Relaxed structures from a DFT study of these cases:
- SiHCl3 adsorbed on Si(100)-(2×1), with one Cl on each dimer atom
- the reaction Cl* + SiHCl3 → H* + SiCl4 on Si(100)-(2×1), with one Cl on each dimer atom
- the reaction SiHCl3 → SiHCl2* + Cl* (opening one of the surface's Si-Si bonds) on Si(100)-(2×1), with one Cl on each dimer atom

They can include metastable forms and reference structures, such as a clean host or a free molecule. Learned potentials proposed many of the starting structures, and made any amorphous part.

A slab (Cl11H17Si57), relaxed in r2SCAN+rVV10 with the first 32 atoms held:
85
Lattice="10.8715 0 0 0 10.8715 0 0 0 30" pbc="T T F"
H 0.805 0.805 6.004
H 6.24 0.804 6
H 1.913 1.913 6.004
H 7.35 1.914 6
H 3.523 3.523 6.004
H 8.958 3.522 6
H 4.63 4.63 6.004
H 10.068 4.632 6
H 0.804 6.24 6
H 6.241 6.241 6.004
H 7.348 7.348 6.004
H 1.914 7.35 6
H 3.522 8.958 6
H 8.959 8.959 6.004
H 4.632 10.068 6
H 10.066 10.066 6.004
Si 0 0 6.927
Si 5.436 0 6.927
Si 2.718 2.718 6.927
Si 8.154 2.718 6.927
Si 0 5.436 6.927
Si 5.436 5.436 6.927
Si 2.718 8.154 6.927
Si 8.154 8.154 6.927
Si 4.077 1.359 8.286
Si 9.513 1.359 8.286
Si 1.359 4.077 8.286
Si 6.795 4.077 8.286
Si 4.077 6.795 8.286
Si 9.513 6.795 8.286
Si 1.359 9.513 8.286
Si 6.795 9.513 8.286
Si 8.134 0.021 9.644
Si 5.458 2.695 9.642
Si 10.85 2.74 9.644
Si 8.175 5.415 9.642
Si 2.697 5.458 9.643
Si 0.02 8.132 9.644
Si 5.415 8.176 9.643
Si 2.739 10.85 9.642
Si 1.356 1.355 10.922
Si 4.077 4.076 10.922
Si 6.798 6.797 10.922
Si 9.511 9.512 10.928
Si 6.795 1.359 11.078
Si 9.512 4.078 11.077
Si 1.357 6.796 11.078
Si 4.077 9.514 11.076
Si 2.716 2.716 12.241
Si 5.44 5.436 12.241
Si 0 0 12.252
Si 8.152 8.154 12.253
Si 5.435 -0.001 12.475
Si 8.154 2.718 12.476
Si 10.869 5.437 12.476
Si 2.717 8.155 12.473
Si 9.578 1.296 13.733
Si 4.01 1.425 13.724
Si 1.423 4.01 13.72
Si 6.729 4.144 13.726
Si 4.144 6.73 13.718
Si 9.445 6.859 13.735
Si 6.858 9.448 13.734
Si 1.295 9.577 13.734
Si 2.216 0.506 14.944
Si 0.506 2.218 14.944
Si 4.931 3.222 14.938
Si 3.218 4.935 14.926
Si 7.644 5.939 14.947
Si 5.933 7.65 14.945
Si 10.366 8.658 14.948
Si 8.654 10.371 14.948
Cl 2.684 5.467 16.842
Cl 2.712 0.019 16.884
Cl 0.025 2.717 16.884
Cl 5.434 2.715 16.867
Cl 8.128 5.444 16.888
Cl 5.429 8.133 16.882
Cl 10.856 8.168 16.887
Cl 8.164 10.861 16.888
Cl 2.919 2.948 19.647
Cl 5.286 5.289 19.576
Cl 2.153 6.109 20.301
Si 3.58 4.673 20.488
H 3.846 4.448 21.911

A slab (Cl11H17Si57), relaxed in r2SCAN+rVV10 with the first 32 atoms held:
85
Lattice="10.8715 0 0 0 10.8715 0 0 0 30" pbc="T T F"
H 0.805 0.805 6.004
H 6.24 0.804 6
H 1.913 1.913 6.004
H 7.35 1.914 6
H 3.523 3.523 6.004
H 8.958 3.522 6
H 4.63 4.63 6.004
H 10.068 4.632 6
H 0.804 6.24 6
H 6.241 6.241 6.004
H 7.348 7.348 6.004
H 1.914 7.35 6
H 3.522 8.958 6
H 8.959 8.959 6.004
H 4.632 10.068 6
H 10.066 10.066 6.004
Si 0 0 6.927
Si 5.436 0 6.927
Si 2.718 2.718 6.927
Si 8.154 2.718 6.927
Si 0 5.436 6.927
Si 5.436 5.436 6.927
Si 2.718 8.154 6.927
Si 8.154 8.154 6.927
Si 4.077 1.359 8.286
Si 9.513 1.359 8.286
Si 1.359 4.077 8.286
Si 6.795 4.077 8.286
Si 4.077 6.795 8.286
Si 9.513 6.795 8.286
Si 1.359 9.513 8.286
Si 6.795 9.513 8.286
Si 8.133 0.022 9.643
Si 5.458 2.696 9.641
Si 10.85 2.74 9.643
Si 8.175 5.414 9.642
Si 2.697 5.458 9.642
Si 0.022 8.131 9.642
Si 5.414 8.176 9.642
Si 2.739 10.85 9.642
Si 1.358 1.358 10.922
Si 4.078 4.077 10.921
Si 6.794 6.794 10.919
Si 9.512 9.512 10.923
Si 6.795 1.359 11.077
Si 9.513 4.077 11.076
Si 1.359 6.796 11.077
Si 4.077 9.513 11.076
Si 0 -0.001 12.246
Si 2.719 2.719 12.241
Si 5.437 5.436 12.244
Si 8.151 8.152 12.242
Si 5.435 0 12.472
Si 8.153 2.719 12.474
Si 0 5.437 12.473
Si 2.718 8.153 12.475
Si 9.578 1.293 13.726
Si 4.012 1.426 13.722
Si 1.428 4.013 13.721
Si 6.73 4.143 13.726
Si 4.143 6.729 13.725
Si 9.443 6.859 13.723
Si 6.859 9.445 13.722
Si 1.294 9.579 13.728
Si 2.216 0.506 14.938
Si 0.505 2.218 14.933
Si 4.934 3.221 14.94
Si 3.222 4.932 14.939
Si 7.649 5.94 14.942
Si 5.938 7.651 14.941
Si 10.364 8.656 14.935
Si 8.651 10.369 14.938
Cl 2.728 0.011 16.872
Cl 5.43 2.723 16.873
Cl 10.87 2.739 16.861
Cl 2.726 5.426 16.874
Cl 8.143 5.446 16.878
Cl 5.442 8.148 16.876
Cl 10.86 8.133 16.864
Cl 8.115 10.867 16.865
H 0.001 10.869 18.256
Si 10.562 0.059 19.683
Cl 9.381 1.671 20.059
Cl 9.585 9.24 20.242
Cl 1.423 0.224 20.73

A slab (Cl11H17Si57), relaxed in r2SCAN+rVV10 with the first 32 atoms held:
85
Lattice="10.8715 0 0 0 10.8715 0 0 0 30" pbc="T T F"
H 0.805 0.805 6.004
H 6.24 0.804 6
H 1.913 1.913 6.004
H 7.35 1.914 6
H 3.523 3.523 6.004
H 8.958 3.522 6
H 4.63 4.63 6.004
H 10.068 4.632 6
H 0.804 6.24 6
H 6.241 6.241 6.004
H 7.348 7.348 6.004
H 1.914 7.35 6
H 3.522 8.958 6
H 8.959 8.959 6.004
H 4.632 10.068 6
H 10.066 10.066 6.004
Si 0 0 6.927
Si 5.436 0 6.927
Si 2.718 2.718 6.927
Si 8.154 2.718 6.927
Si 0 5.436 6.927
Si 5.436 5.436 6.927
Si 2.718 8.154 6.927
Si 8.154 8.154 6.927
Si 4.077 1.359 8.286
Si 9.513 1.359 8.286
Si 1.359 4.077 8.286
Si 6.795 4.077 8.286
Si 4.077 6.795 8.286
Si 9.513 6.795 8.286
Si 1.359 9.513 8.286
Si 6.795 9.513 8.286
Si 8.133 0.022 9.643
Si 5.458 2.696 9.643
Si 10.85 2.74 9.643
Si 8.174 5.415 9.643
Si 2.697 5.457 9.643
Si 0.022 8.132 9.643
Si 5.415 8.175 9.643
Si 2.739 10.85 9.643
Si 1.356 1.356 10.923
Si 4.077 4.077 10.925
Si 6.795 6.795 10.925
Si 9.513 9.514 10.924
Si 6.795 1.359 11.078
Si 9.512 4.076 11.077
Si 1.36 6.796 11.078
Si 4.077 9.512 11.078
Si 2.715 2.717 12.243
Si 8.154 8.156 12.246
Si 0 -0.001 12.251
Si 5.437 5.436 12.251
Si 5.436 -0.001 12.474
Si 8.154 2.717 12.477
Si 0 5.436 12.474
Si 2.719 8.153 12.477
Si 9.578 1.294 13.732
Si 4.009 1.423 13.722
Si 1.423 4.01 13.726
Si 6.73 4.141 13.732
Si 4.143 6.73 13.734
Si 9.449 6.862 13.725
Si 6.862 9.449 13.729
Si 1.295 9.577 13.731
Si 2.216 0.503 14.945
Si 0.504 2.215 14.945
Si 4.931 3.215 14.941
Si 3.218 4.93 14.942
Si 7.656 5.94 14.94
Si 5.942 7.653 14.946
Si 10.367 8.658 14.944
Si 8.656 10.371 14.949
Cl 2.712 0.007 16.88
Cl 0.009 2.706 16.882
Cl 5.431 2.677 16.867
Cl 2.691 5.423 16.871
Cl 8.187 5.439 16.867
Cl 5.453 8.168 16.88
Cl 10.86 8.167 16.881
Cl 8.165 10.862 16.886
H 5.434 5.418 18.219
Si 5.54 5.207 19.661
Cl 7.057 3.911 20.058
Cl 3.799 4.424 20.354
Cl 5.907 6.985 20.571

A slab (Cl11H17Si57), relaxed in r2SCAN+rVV10 with the first 32 atoms held:
85
Lattice="10.8715 0 0 0 10.8715 0 0 0 30" pbc="T T F"
H 0.805 0.805 6.004
H 6.24 0.804 6
H 1.913 1.913 6.004
H 7.35 1.914 6
H 3.523 3.523 6.004
H 8.958 3.522 6
H 4.63 4.63 6.004
H 10.068 4.632 6
H 0.804 6.24 6
H 6.241 6.241 6.004
H 7.348 7.348 6.004
H 1.914 7.35 6
H 3.522 8.958 6
H 8.959 8.959 6.004
H 4.632 10.068 6
H 10.066 10.066 6.004
Si 0 0 6.927
Si 5.436 0 6.927
Si 2.718 2.718 6.927
Si 8.154 2.718 6.927
Si 0 5.436 6.927
Si 5.436 5.436 6.927
Si 2.718 8.154 6.927
Si 8.154 8.154 6.927
Si 4.077 1.359 8.286
Si 9.513 1.359 8.286
Si 1.359 4.077 8.286
Si 6.795 4.077 8.286
Si 4.077 6.795 8.286
Si 9.513 6.795 8.286
Si 1.359 9.513 8.286
Si 6.795 9.513 8.286
Si 8.133 0.021 9.643
Si 5.458 2.695 9.641
Si 10.85 2.741 9.643
Si 8.175 5.415 9.642
Si 2.696 5.457 9.642
Si 0.022 8.131 9.642
Si 5.415 8.176 9.642
Si 2.739 10.85 9.642
Si 1.359 1.358 10.922
Si 4.076 4.075 10.92
Si 6.796 6.795 10.921
Si 9.512 9.512 10.923
Si 6.795 1.359 11.076
Si 9.513 4.078 11.077
Si 1.358 6.795 11.077
Si 4.077 9.513 11.076
Si 0.001 -0.001 12.244
Si 2.717 2.718 12.244
Si 5.436 5.434 12.24
Si 8.154 8.154 12.246
Si 5.435 0 12.473
Si 8.153 2.719 12.472
Si 0 5.436 12.476
Si 2.716 8.154 12.472
Si 9.58 1.296 13.721
Si 4.011 1.425 13.725
Si 1.425 4.012 13.727
Si 6.727 4.141 13.722
Si 4.141 6.726 13.718
Si 9.446 6.861 13.729
Si 6.86 9.448 13.725
Si 1.293 9.579 13.727
Si 2.216 0.503 14.94
Si 0.504 2.214 14.939
Si 4.932 3.221 14.941
Si 3.222 4.933 14.939
Si 7.647 5.938 14.937
Si 5.935 7.649 14.932
Si 10.365 8.662 14.94
Si 8.654 10.376 14.936
Cl 2.713 0.006 16.874
Cl 8.15 0.021 16.864
Cl 0.006 2.708 16.874
Cl 5.428 2.725 16.875
Cl 2.727 5.432 16.873
Cl 8.139 5.422 16.869
Cl 5.403 8.154 16.858
Cl 10.865 8.174 16.878
H 8.162 8.169 18.361
Si 7.697 8.232 19.746
Cl 6.477 9.842 19.992
Cl 6.67 6.54 20.199
Cl 9.303 8.406 20.977

A slab (Cl11H17Si57), relaxed in r2SCAN+rVV10 with the first 32 atoms held:
85
Lattice="10.8715 0 0 0 10.8715 0 0 0 30" pbc="T T F"
H 0.805 0.805 6.004
H 6.24 0.804 6
H 1.913 1.913 6.004
H 7.35 1.914 6
H 3.523 3.523 6.004
H 8.958 3.522 6
H 4.63 4.63 6.004
H 10.068 4.632 6
H 0.804 6.24 6
H 6.241 6.241 6.004
H 7.348 7.348 6.004
H 1.914 7.35 6
H 3.522 8.958 6
H 8.959 8.959 6.004
H 4.632 10.068 6
H 10.066 10.066 6.004
Si 0 0 6.927
Si 5.436 0 6.927
Si 2.718 2.718 6.927
Si 8.154 2.718 6.927
Si 0 5.436 6.927
Si 5.436 5.436 6.927
Si 2.718 8.154 6.927
Si 8.154 8.154 6.927
Si 4.077 1.359 8.286
Si 9.513 1.359 8.286
Si 1.359 4.077 8.286
Si 6.795 4.077 8.286
Si 4.077 6.795 8.286
Si 9.513 6.795 8.286
Si 1.359 9.513 8.286
Si 6.795 9.513 8.286
Si 8.133 0.021 9.643
Si 5.457 2.696 9.641
Si 10.85 2.741 9.642
Si 8.175 5.415 9.643
Si 2.696 5.457 9.642
Si 0.022 8.131 9.642
Si 5.415 8.175 9.642
Si 2.739 10.851 9.642
Si 1.358 1.359 10.921
Si 4.076 4.077 10.922
Si 6.796 6.795 10.922
Si 9.511 9.511 10.923
Si 6.795 1.359 11.076
Si 9.514 4.078 11.077
Si 1.358 6.794 11.077
Si 4.077 9.512 11.075
Si -0.001 0 12.242
Si 2.716 2.719 12.244
Si 5.436 5.436 12.242
Si 8.153 8.153 12.248
Si 5.436 -0.001 12.47
Si 8.154 2.719 12.471
Si 0 5.436 12.477
Si 2.718 8.152 12.471
Si 9.578 1.293 13.721
Si 4.013 1.423 13.721
Si 1.425 4.013 13.73
Si 6.729 4.142 13.721
Si 4.142 6.729 13.724
Si 9.447 6.859 13.731
Si 6.859 9.449 13.726
Si 1.295 9.579 13.72
Si 2.218 0.5 14.935
Si 0.506 2.208 14.933
Si 4.936 3.217 14.937
Si 3.227 4.93 14.939
Si 7.642 5.941 14.936
Si 5.935 7.654 14.94
Si 10.366 8.666 14.932
Si 8.653 10.374 14.94
Cl 2.714 0.002 16.868
Cl 5.431 2.718 16.87
Cl 10.868 2.678 16.873
Cl 2.75 5.42 16.882
Cl 8.105 5.432 16.879
Cl 5.442 8.145 16.876
Cl 10.862 8.196 16.874
Cl 8.166 10.86 16.879
H 0.02 5.46 18.193
Si 10.639 5.418 19.634
Cl 9.532 3.771 20.075
Cl 9.623 7.082 20.197
Cl 1.544 5.336 20.614

A slab (Cl11H17Si57), relaxed in r2SCAN+rVV10 with the first 32 atoms held:
85
Lattice="10.8715 0 0 0 10.8715 0 0 0 30" pbc="T T F"
H 0.805 0.805 6.004
H 6.24 0.804 6
H 1.913 1.913 6.004
H 7.35 1.914 6
H 3.523 3.523 6.004
H 8.958 3.522 6
H 4.63 4.63 6.004
H 10.068 4.632 6
H 0.804 6.24 6
H 6.241 6.241 6.004
H 7.348 7.348 6.004
H 1.914 7.35 6
H 3.522 8.958 6
H 8.959 8.959 6.004
H 4.632 10.068 6
H 10.066 10.066 6.004
Si 0 0 6.927
Si 5.436 0 6.927
Si 2.718 2.718 6.927
Si 8.154 2.718 6.927
Si 0 5.436 6.927
Si 5.436 5.436 6.927
Si 2.718 8.154 6.927
Si 8.154 8.154 6.927
Si 4.077 1.359 8.286
Si 9.513 1.359 8.286
Si 1.359 4.077 8.286
Si 6.795 4.077 8.286
Si 4.077 6.795 8.286
Si 9.513 6.795 8.286
Si 1.359 9.513 8.286
Si 6.795 9.513 8.286
Si 8.132 0.022 9.642
Si 5.458 2.696 9.642
Si 10.851 2.74 9.643
Si 8.175 5.415 9.642
Si 2.697 5.457 9.642
Si 0.021 8.131 9.642
Si 5.414 8.176 9.642
Si 2.74 10.85 9.642
Si 1.359 1.358 10.922
Si 4.076 4.076 10.922
Si 6.795 6.796 10.921
Si 9.51 9.512 10.922
Si 6.794 1.358 11.077
Si 9.513 4.077 11.076
Si 1.359 6.794 11.076
Si 4.078 9.514 11.076
Si 10.87 -0.001 12.242
Si 2.718 2.717 12.246
Si 5.436 5.437 12.241
Si 8.151 8.155 12.247
Si 8.153 2.718 12.471
Si 0 5.436 12.473
Si 2.718 8.153 12.471
Si 5.436 10.87 12.476
Si 9.577 1.294 13.722
Si 4.012 1.423 13.729
Si 1.424 4.013 13.725
Si 6.73 4.143 13.72
Si 4.142 6.729 13.723
Si 9.446 6.859 13.724
Si 6.86 9.447 13.732
Si 1.291 9.576 13.719
Si 2.207 0.502 14.931
Si 0.501 2.216 14.936
Si 4.932 3.227 14.934
Si 3.219 4.935 14.937
Si 7.651 5.937 14.939
Si 5.939 7.646 14.939
Si 10.368 8.656 14.936
Si 8.66 10.369 14.939
Cl 0.011 2.705 16.875
Cl 5.438 2.762 16.876
Cl 2.727 5.424 16.875
Cl 8.149 5.44 16.872
Cl 5.441 8.122 16.881
Cl 10.861 8.16 16.871
Cl 2.675 10.868 16.872
Cl 8.187 10.869 16.88
H 5.408 0.007 18.183
Si 5.345 0.162 19.636
Cl 3.85 1.446 20.125
Cl 7.115 0.901 20.304
Cl 4.988 9.221 20.481

A slab (Cl11H17Si57), relaxed in r2SCAN+rVV10 with the first 32 atoms held:
85
Lattice="10.8715 0 0 0 10.8715 0 0 0 30" pbc="T T F"
H 0.805 0.805 6.004
H 6.24 0.804 6
H 1.913 1.913 6.004
H 7.35 1.914 6
H 3.523 3.523 6.004
H 8.958 3.522 6
H 4.63 4.63 6.004
H 10.068 4.632 6
H 0.804 6.24 6
H 6.241 6.241 6.004
H 1.914 7.35 6
H 7.348 7.348 6.004
H 3.522 8.958 6
H 8.959 8.959 6.004
H 4.632 10.068 6
H 10.066 10.066 6.004
Si 0 0 6.927
Si 5.436 0 6.927
Si 2.718 2.718 6.927
Si 8.154 2.718 6.927
Si 0 5.436 6.927
Si 5.436 5.436 6.927
Si 2.718 8.154 6.927
Si 8.154 8.154 6.927
Si 4.077 1.359 8.286
Si 9.513 1.359 8.286
Si 1.359 4.077 8.286
Si 6.795 4.077 8.286
Si 4.077 6.795 8.286
Si 9.513 6.795 8.286
Si 1.359 9.513 8.286
Si 6.795 9.513 8.286
Si 8.137 0.013 9.634
Si 0.001 2.724 9.622
Si 5.45 2.692 9.644
Si 8.159 5.427 9.642
Si 2.697 5.465 9.639
Si 0.029 8.127 9.644
Si 5.408 8.169 9.646
Si 2.735 10.869 9.671
Si 4.065 4.081 10.92
Si 9.519 9.509 10.916
Si 1.367 1.401 10.979
Si 9.544 4.076 11.002
Si 6.761 6.783 10.952
Si 6.787 1.336 11.058
Si 1.383 6.804 11.085
Si 4.07 9.496 11.086
Si 8.116 8.183 12.229
Si 0.032 10.838 12.25
Si 2.671 2.856 12.323
Si 5.424 5.373 12.289
Si 8.233 2.68 12.358
Si 10.853 5.438 12.422
Si 2.759 8.117 12.525
Si 5.416 10.868 12.477
Si 6.867 4.076 13.619
Si 9.428 6.853 13.632
Si 9.592 1.278 13.676
Si 3.936 1.447 13.676
Si 4.182 6.652 13.822
Si 1.3 9.539 13.77
Si 6.856 9.463 13.763
Si 1.359 4.164 13.858
Si 2.179 0.524 14.944
Si 0.464 2.235 14.917
Si 5.47 2.71 14.894
Si 7.713 5.874 14.892
Si 10.297 8.619 14.884
Si 8.703 10.371 14.931
Si 6.018 7.609 14.963
Si 2.667 5.618 15.353
Cl 2.267 7.597 16.008
Cl 6.243 1.221 16.059
Cl 5.02 4.075 16.389
Cl 8.258 5.236 16.771
Cl 2.698 0.123 16.9
Cl 10.743 2.568 16.856
Cl 10.252 8.025 16.855
Cl 5.687 8.129 16.926
Cl 8.678 10.722 16.969
Si 2.477 4.831 17.62
H 2.584 3.37 17.769
Cl 0.673 5.42 18.374
Cl 3.867 5.746 18.816
